Relaxed structures: TiMn3

One point defect at a time was put into TiMn3: Mn-on-Ti antisite (next to 12 Mn and 4 Ti); Mn vacancy (site 1 of 5); Mn vacancy (site 4 of 5). The perfect cell has 36 atoms. Its lattice was held, and the atoms relaxed.

TiMn3 (P3m1), spin-polarized, relaxed in PBEsol:
{"group": "P3m1", "cell": {"a": 4.645, "c": 7.647}, "sites": [["Mn", "1b", "1/3", "2/3", 0.444], ["Mn", "1b", "1/3", "2/3", 0.9424], ["Mn", "1c", "2/3", "1/3", 0.874], ["Mn", "3d", 0.1601, 0.3203, 0.6947], ["Mn", "3d", 0.5062, 0.0125, 0.1892], ["Ti", "1a", 0, 0, 0.0004], ["Ti", "1a", 0, 0, 0.3776], ["Ti", "1c", "2/3", "1/3", 0.5054]]}

A neutral Mn-on-Ti antisite (next to 12 Mn and 4 Ti) in TiMn3 (P3m1), 36-atom cell, spin-polarized, relaxed in PBEsol:
{"group": "P31m", "cell": {"a": 8.045, "c": 7.647}, "sites": [["Mn", "1a", 0, 0, 0.3728], ["Mn", "3c", 0, 0.3335, 0.8741], ["Mn", "3c", 0, 0.4915, 0.1892], ["Mn", "3c", 0, 0.6679, 0.9427], ["Mn", "3c", 0, 0.6696, 0.4439], ["Mn", "3c", 0, 0.8395, 0.6944], ["Mn", "6d", 0.1608, 0.3322, 0.1909], ["Mn", "6d", 0.1728, 0.6656, 0.6939], ["Ti", "1a", 0, 0, 0.0033], ["Ti", "2b", "1/3", "2/3", 0.0001], ["Ti", "2b", "1/3", "2/3", 0.3781], ["Ti", "3c", 0, 0.327, 0.5043]]}

A neutral Mn vacancy (site 1 of 5) in TiMn3 (P3m1), 36-atom cell, spin-polarized, relaxed in PBEsol:
{"group": "P31m", "cell": {"a": 8.045, "c": 7.647}, "sites": [["Mn", "2b", "1/3", "2/3", 0.8743], ["Mn", "3c", 0, 0.1591, 0.1919], ["Mn", "3c", 0, 0.3349, 0.4428], ["Mn", "3c", 0, 0.3417, 0.9422], ["Mn", "3c", 0, 0.5113, 0.6925], ["Mn", "6d", 0.1646, 0.8294, 0.6952], ["Mn", "6d", 0.1718, 0.5064, 0.1881], ["Ti", "1a", 0, 0, 0.5226], ["Ti", "2b", "1/3", "2/3", 0.5028], ["Ti", "3c", 0, 0.6691, 0.3776], ["Ti", "3c", 0, 0.6784, 0.9983]]}

A neutral Mn vacancy (site 4 of 5) in TiMn3 (P3m1), 36-atom cell, spin-polarized, relaxed in PBEsol:
35
Lattice="0 0 7.6465 0 8.0453 0 -6.9674 -4.0226 0" pbc="T T T"
Ti -2.316 4.019 0.011
Mn -6.92 -0.168 1.441
Mn -2.32 -0.077 1.443
Mn -5.738 2.048 1.443
Mn -3.492 2.037 1.446
Mn -0.992 2.054 1.441
Mn -1.188 6.029 1.446
Mn -3.53 -1.973 1.451
Mn -4.701 4.044 1.451
Ti -4.636 0.012 2.903
Ti -2.308 4.014 2.882
Ti -0.007 8.032 2.903
Mn -4.652 -2.678 3.346
Mn -6.95 1.343 3.356
Mn -2.316 1.325 3.356
Ti -4.639 2.69 3.87
Ti -0.009 2.687 3.897
Ti -2.327 6.695 3.87
Mn -5.864 -3.373 5.307
Mn -4.656 -1.28 5.307
Mn -1.132 0.649 5.307
Mn -5.773 0.656 5.307
Mn -3.517 0.668 5.308
Mn -2.324 2.748 5.31
Mn -3.486 4.694 5.323
Mn -1.22 4.661 5.31
Mn -0.015 6.735 5.308
Mn -4.643 2.691 6.69
Mn 0 2.682 6.663
Mn -2.329 6.698 6.69
Mn -6.962 1.332 7.247
Mn -2.312 1.34 7.247
Mn -4.675 -2.664 7.255
Ti -4.638 0.012 7.628
Ti -0.007 8.033 7.628
